Relaxed structures from a DFT study of CH2C(C)CH adsorbed on Ru(10-15)

They can include metastable forms and reference structures, such as a clean host or a free molecule. Learned potentials proposed many of the starting structures, and made any amorphous part.

A slab (C4H3Ru80), relaxed in rev-vdW-DF2 with the first 40 atoms held:
87
Lattice="12.5651 0 0 -1.1695 10.7792 0 0 0 25" pbc="T T F"
Ru 6.883 0.747 6
Ru 6.591 3.442 6
Ru 6.299 6.136 6
Ru 6.006 8.831 6
Ru 0.308 0.034 6.134
Ru 0.016 2.728 6.134
Ru -0.276 5.423 6.134
Ru -0.569 8.118 6.134
Ru 4.544 1.856 6.803
Ru 4.252 4.551 6.803
Ru 3.96 7.246 6.803
Ru 3.667 9.941 6.803
Ru 10.535 1.143 6.937
Ru 10.242 3.838 6.937
Ru 9.95 6.533 6.937
Ru 9.657 9.227 6.937
Ru 2.498 0.271 7.607
Ru 2.205 2.966 7.607
Ru 1.913 5.661 7.607
Ru 1.621 8.355 7.607
Ru 8.196 2.252 7.741
Ru 7.903 4.947 7.741
Ru 7.611 7.642 7.741
Ru 7.318 10.337 7.741
Ru 0.159 1.381 8.411
Ru -0.134 4.075 8.411
Ru -0.426 6.77 8.411
Ru -0.718 9.465 8.411
Ru 6.149 0.667 8.544
Ru 5.857 3.362 8.544
Ru 5.564 6.057 8.544
Ru 5.272 8.752 8.544
Ru 10.385 2.49 9.214
Ru 10.092 5.185 9.214
Ru 9.8 7.88 9.214
Ru 9.508 10.574 9.214
Ru 3.81 1.777 9.348
Ru 3.518 4.471 9.348
Ru 3.225 7.166 9.348
Ru 2.933 9.861 9.348
Ru 8.348 0.9 10.008
Ru 8.046 3.592 10.013
Ru 7.743 6.303 10.002
Ru 7.473 8.979 10.018
Ru 1.77 0.195 10.113
Ru 1.47 2.889 10.122
Ru 1.185 5.581 10.118
Ru 0.886 8.277 10.116
Ru 5.994 2.003 10.798
Ru 5.715 4.713 10.802
Ru 5.423 7.401 10.801
Ru 5.119 10.105 10.796
Ru 11.965 1.297 10.94
Ru 11.087 9.392 10.927
Ru 11.672 4.01 10.957
Ru 11.408 6.681 10.955
Ru 3.931 0.429 11.636
Ru 3.631 3.117 11.642
Ru 3.347 5.81 11.64
Ru 3.053 8.51 11.642
Ru 9.624 2.398 11.724
Ru 9.355 5.045 11.695
Ru 8.751 10.48 11.744
Ru 9.082 7.825 11.804
Ru 1.56 1.538 12.331
Ru 1.291 4.233 12.337
Ru 1.045 6.93 12.323
Ru 0.727 9.644 12.335
Ru 7.554 0.817 12.474
Ru 7.234 3.473 12.472
Ru 6.647 8.933 12.481
Ru 6.945 6.191 12.598
Ru 11.905 2.655 13.093
Ru 11.445 8.066 13.108
Ru 10.993 10.74 13.085
Ru 5.31 1.931 13.235
Ru 5.017 4.624 13.235
Ru 11.536 5.307 13.245
C 8.852 6.338 13.212
Ru 4.731 7.329 13.234
Ru 4.431 10.02 13.231
C 9.769 6.052 14.325
H 9.343 3.913 14.576
C 10.786 7.03 14.635
C 10.038 4.724 14.811
H 11.22 7.067 15.645
H 10.577 4.637 15.76

A slab (C4H3Ru80), relaxed in rev-vdW-DF2 with the first 40 atoms held:
87
Lattice="12.5651 0 0 -1.1695 10.7792 0 0 0 25" pbc="T T F"
Ru 6.883 0.747 6
Ru 6.591 3.442 6
Ru 6.299 6.136 6
Ru 6.006 8.831 6
Ru 0.308 0.034 6.134
Ru 0.016 2.728 6.134
Ru -0.276 5.423 6.134
Ru -0.569 8.118 6.134
Ru 4.544 1.856 6.803
Ru 4.252 4.551 6.803
Ru 3.96 7.246 6.803
Ru 3.667 9.941 6.803
Ru 10.535 1.143 6.937
Ru 10.242 3.838 6.937
Ru 9.95 6.533 6.937
Ru 9.657 9.227 6.937
Ru 2.498 0.271 7.607
Ru 2.205 2.966 7.607
Ru 1.913 5.661 7.607
Ru 1.621 8.355 7.607
Ru 8.196 2.252 7.741
Ru 7.903 4.947 7.741
Ru 7.611 7.642 7.741
Ru 7.318 10.337 7.741
Ru 0.159 1.381 8.411
Ru -0.134 4.075 8.411
Ru -0.426 6.77 8.411
Ru -0.718 9.465 8.411
Ru 6.149 0.667 8.544
Ru 5.857 3.362 8.544
Ru 5.564 6.057 8.544
Ru 5.272 8.752 8.544
Ru 10.385 2.49 9.214
Ru 10.092 5.185 9.214
Ru 9.8 7.88 9.214
Ru 9.508 10.574 9.214
Ru 3.81 1.777 9.348
Ru 3.518 4.471 9.348
Ru 3.225 7.166 9.348
Ru 2.933 9.861 9.348
Ru 8.347 0.905 10.022
Ru 8.057 3.599 10.009
Ru 7.756 6.298 10.009
Ru 7.458 8.979 10.023
Ru 1.771 0.184 10.115
Ru 1.473 2.889 10.108
Ru 1.19 5.574 10.106
Ru 0.891 8.271 10.119
Ru 5.997 2.032 10.796
Ru 5.711 4.708 10.798
Ru 5.404 7.392 10.765
Ru 5.124 10.099 10.801
Ru 11.67 4.002 10.948
Ru 11.402 6.694 10.94
Ru 11.106 9.41 10.934
Ru 11.973 1.294 10.952
Ru 3.927 0.438 11.632
Ru 3.643 3.125 11.634
Ru 3.354 5.811 11.645
Ru 3.047 8.514 11.634
Ru 9.645 2.433 11.72
Ru 9.334 5.102 11.736
Ru 9.055 7.778 11.822
Ru 8.738 10.501 11.807
Ru 1.602 1.538 12.324
Ru 1.272 4.235 12.324
Ru 1.077 6.884 12.315
Ru 0.726 9.614 12.341
Ru 7.51 0.849 12.516
Ru 7.261 3.543 12.47
Ru 6.949 6.221 12.471
Ru 6.624 8.963 12.558
Ru 12.284 0.022 13.141
Ru 11.924 2.662 13.095
Ru 11.625 5.373 13.092
Ru 11.356 8.015 13.107
Ru 5.301 1.959 13.229
Ru 5.026 4.647 13.233
Ru 4.722 7.345 13.221
Ru 4.351 10.025 13.24
C 9.625 8.885 13.421
C 7.644 10.263 13.771
C 9.019 9.986 14.119
H 8.364 0.298 14.413
C 11.074 0.061 14.911
H 10.638 0.994 15.289
H 10.539 10.326 15.645

A slab (C4H3Ru80), relaxed in rev-vdW-DF2 with the first 40 atoms held:
87
Lattice="12.5651 0 0 -1.1695 10.7792 0 0 0 25" pbc="T T F"
Ru 6.883 0.747 6
Ru 6.591 3.442 6
Ru 6.299 6.136 6
Ru 6.006 8.831 6
Ru 0.308 0.034 6.134
Ru 0.016 2.728 6.134
Ru -0.276 5.423 6.134
Ru -0.569 8.118 6.134
Ru 4.544 1.856 6.803
Ru 4.252 4.551 6.803
Ru 3.96 7.246 6.803
Ru 3.667 9.941 6.803
Ru 10.535 1.143 6.937
Ru 10.242 3.838 6.937
Ru 9.95 6.533 6.937
Ru 9.657 9.227 6.937
Ru 2.498 0.271 7.607
Ru 2.205 2.966 7.607
Ru 1.913 5.661 7.607
Ru 1.621 8.355 7.607
Ru 8.196 2.252 7.741
Ru 7.903 4.947 7.741
Ru 7.611 7.642 7.741
Ru 7.318 10.337 7.741
Ru 0.159 1.381 8.411
Ru -0.134 4.075 8.411
Ru -0.426 6.77 8.411
Ru -0.718 9.465 8.411
Ru 6.149 0.667 8.544
Ru 5.857 3.362 8.544
Ru 5.564 6.057 8.544
Ru 5.272 8.752 8.544
Ru 10.385 2.49 9.214
Ru 10.092 5.185 9.214
Ru 9.8 7.88 9.214
Ru 9.508 10.574 9.214
Ru 3.81 1.777 9.348
Ru 3.518 4.471 9.348
Ru 3.225 7.166 9.348
Ru 2.933 9.861 9.348
Ru 8.346 0.903 10.014
Ru 8.049 3.591 10.024
Ru 7.743 6.311 10.01
Ru 7.482 8.983 10.031
Ru 1.769 0.191 10.114
Ru 1.48 2.884 10.109
Ru 1.179 5.585 10.117
Ru 0.89 8.28 10.118
Ru 5.992 2.009 10.778
Ru 5.718 4.706 10.816
Ru 5.392 7.426 10.759
Ru 5.127 10.104 10.801
Ru 11.971 1.284 10.937
Ru 11.397 6.672 10.949
Ru 11.679 3.996 10.953
Ru 11.097 9.365 10.957
Ru 3.935 0.435 11.648
Ru 3.647 3.105 11.628
Ru 3.336 5.823 11.635
Ru 3.048 8.511 11.65
Ru 9.65 2.374 11.733
Ru 9.373 5.084 11.724
Ru 8.754 10.497 11.741
Ru 9.024 7.8 11.849
Ru 1.572 1.533 12.323
Ru 1.304 4.222 12.331
Ru 1.017 6.931 12.343
Ru 0.748 9.645 12.326
Ru 7.554 0.84 12.467
Ru 6.655 8.914 12.474
Ru 7.304 3.553 12.599
Ru 6.893 6.202 12.553
Ru 11.913 2.623 13.093
Ru 11.709 5.317 13.129
Ru 11.285 8.014 13.107
Ru 11.043 10.733 13.092
Ru 5.339 1.957 13.232
Ru 4.942 4.622 13.239
Ru 4.716 7.33 13.227
Ru 4.439 10.037 13.233
C 8.269 5.117 13.509
C 9.505 7.245 13.846
C 9.433 5.754 14.059
H 9.055 7.848 14.655
C 10.455 5.072 14.835
H 10.226 4.039 15.125
H 10.941 5.664 15.621

A slab (C4H3Ru80), relaxed in rev-vdW-DF2 with the first 40 atoms held:
87
Lattice="12.5651 0 0 -1.1695 10.7792 0 0 0 25" pbc="T T F"
Ru 6.883 0.747 6
Ru 6.591 3.442 6
Ru 6.299 6.136 6
Ru 6.006 8.831 6
Ru 0.308 0.034 6.134
Ru 0.016 2.728 6.134
Ru -0.276 5.423 6.134
Ru -0.569 8.118 6.134
Ru 4.544 1.856 6.803
Ru 4.252 4.551 6.803
Ru 3.96 7.246 6.803
Ru 3.667 9.941 6.803
Ru 10.535 1.143 6.937
Ru 10.242 3.838 6.937
Ru 9.95 6.533 6.937
Ru 9.657 9.227 6.937
Ru 2.498 0.271 7.607
Ru 2.205 2.966 7.607
Ru 1.913 5.661 7.607
Ru 1.621 8.355 7.607
Ru 8.196 2.252 7.741
Ru 7.903 4.947 7.741
Ru 7.611 7.642 7.741
Ru 7.318 10.337 7.741
Ru 0.159 1.381 8.411
Ru -0.134 4.075 8.411
Ru -0.426 6.77 8.411
Ru -0.718 9.465 8.411
Ru 6.149 0.667 8.544
Ru 5.857 3.362 8.544
Ru 5.564 6.057 8.544
Ru 5.272 8.752 8.544
Ru 10.385 2.49 9.214
Ru 10.092 5.185 9.214
Ru 9.8 7.88 9.214
Ru 9.508 10.574 9.214
Ru 3.81 1.777 9.348
Ru 3.518 4.471 9.348
Ru 3.225 7.166 9.348
Ru 2.933 9.861 9.348
Ru 8.348 0.91 10.018
Ru 8.044 3.6 9.996
Ru 7.765 6.291 10.017
Ru 7.474 8.991 10.014
Ru 1.767 0.194 10.113
Ru 1.476 2.881 10.108
Ru 1.182 5.587 10.107
Ru 0.89 8.274 10.112
Ru 6.008 2.011 10.791
Ru 5.71 4.713 10.792
Ru 5.412 7.413 10.794
Ru 5.116 10.09 10.798
Ru 11.091 9.383 10.941
Ru 11.96 1.302 10.952
Ru 11.702 3.996 10.952
Ru 11.378 6.683 10.952
Ru 3.928 0.419 11.638
Ru 3.639 3.116 11.631
Ru 3.345 5.826 11.638
Ru 3.056 8.513 11.635
Ru 9.048 7.788 11.746
Ru 8.754 10.503 11.744
Ru 9.662 2.375 11.788
Ru 9.361 5.142 11.787
Ru 1.597 1.521 12.34
Ru 1.34 4.236 12.298
Ru 1.007 6.938 12.34
Ru 0.706 9.619 12.319
Ru 7.531 0.786 12.475
Ru 6.94 6.239 12.474
Ru 6.674 8.905 12.475
Ru 7.178 3.507 12.57
Ru 11.993 2.713 13.141
Ru 11.708 5.312 13.142
Ru 11.317 8.055 13.089
Ru 11.029 10.729 13.089
Ru 5.3 1.93 13.23
C 9.043 3.707 13.216
Ru 5.007 4.643 13.229
Ru 4.726 7.334 13.232
Ru 4.437 10.02 13.236
C 9.604 3.772 14.571
C 11.059 3.924 14.567
H 7.761 3.587 15.637
H 11.528 3.973 15.566
C 8.845 3.699 15.697
H 9.305 3.752 16.684

A slab (C4H3Ru80), relaxed in rev-vdW-DF2 with the first 40 atoms held:
87
Lattice="12.5651 0 0 -1.1695 10.7792 0 0 0 25" pbc="T T F"
Ru 6.883 0.747 6
Ru 6.591 3.442 6
Ru 6.299 6.136 6
Ru 6.006 8.831 6
Ru 0.308 0.034 6.134
Ru 0.016 2.728 6.134
Ru -0.276 5.423 6.134
Ru -0.569 8.118 6.134
Ru 4.544 1.856 6.803
Ru 4.252 4.551 6.803
Ru 3.96 7.246 6.803
Ru 3.667 9.941 6.803
Ru 10.535 1.143 6.937
Ru 10.242 3.838 6.937
Ru 9.95 6.533 6.937
Ru 9.657 9.227 6.937
Ru 2.498 0.271 7.607
Ru 2.205 2.966 7.607
Ru 1.913 5.661 7.607
Ru 1.621 8.355 7.607
Ru 8.196 2.252 7.741
Ru 7.903 4.947 7.741
Ru 7.611 7.642 7.741
Ru 7.318 10.337 7.741
Ru 0.159 1.381 8.411
Ru -0.134 4.075 8.411
Ru -0.426 6.77 8.411
Ru -0.718 9.465 8.411
Ru 6.149 0.667 8.544
Ru 5.857 3.362 8.544
Ru 5.564 6.057 8.544
Ru 5.272 8.752 8.544
Ru 10.385 2.49 9.214
Ru 10.092 5.185 9.214
Ru 9.8 7.88 9.214
Ru 9.508 10.574 9.214
Ru 3.81 1.777 9.348
Ru 3.518 4.471 9.348
Ru 3.225 7.166 9.348
Ru 2.933 9.861 9.348
Ru 8.348 0.908 10.008
Ru 8.052 3.606 10.008
Ru 7.76 6.298 10.019
Ru 7.476 9.001 9.998
Ru 1.769 0.185 10.114
Ru 1.476 2.881 10.111
Ru 1.163 5.583 10.109
Ru 0.889 8.263 10.127
Ru 5.999 2.024 10.794
Ru 5.686 4.713 10.824
Ru 5.417 7.409 10.797
Ru 5.127 10.1 10.791
Ru 11.962 1.296 10.932
Ru 11.666 3.993 10.917
Ru 11.399 6.686 10.937
Ru 11.093 9.379 10.935
Ru 3.917 0.435 11.65
Ru 3.636 3.117 11.617
Ru 3.379 5.818 11.617
Ru 9.62 2.405 11.74
Ru 9.035 7.812 11.75
Ru 3.054 8.523 11.654
Ru 8.758 10.499 11.737
Ru 9.295 5.105 11.772
Ru 1.57 1.521 12.32
Ru 0.7 9.605 12.332
Ru 1.244 4.15 12.375
Ru 7.542 0.842 12.468
Ru 7.266 3.515 12.478
Ru 7.003 6.222 12.467
Ru 1 6.929 12.451
Ru 6.713 8.906 12.471
Ru 11.876 2.652 13.072
Ru 11.461 5.321 13.08
Ru 11.306 8.034 13.076
Ru 11.022 10.735 13.078
Ru 5.324 1.952 13.229
Ru 4.443 10.058 13.223
Ru 4.733 7.534 13.275
Ru 4.999 4.582 13.371
C 2.266 5.564 13.356
C 3.223 5.287 14.443
H 2.758 3.17 14.718
C 4.331 6.2 14.673
C 3.464 3.971 14.948
H 4.849 6.196 15.644
H 4.034 3.869 15.877
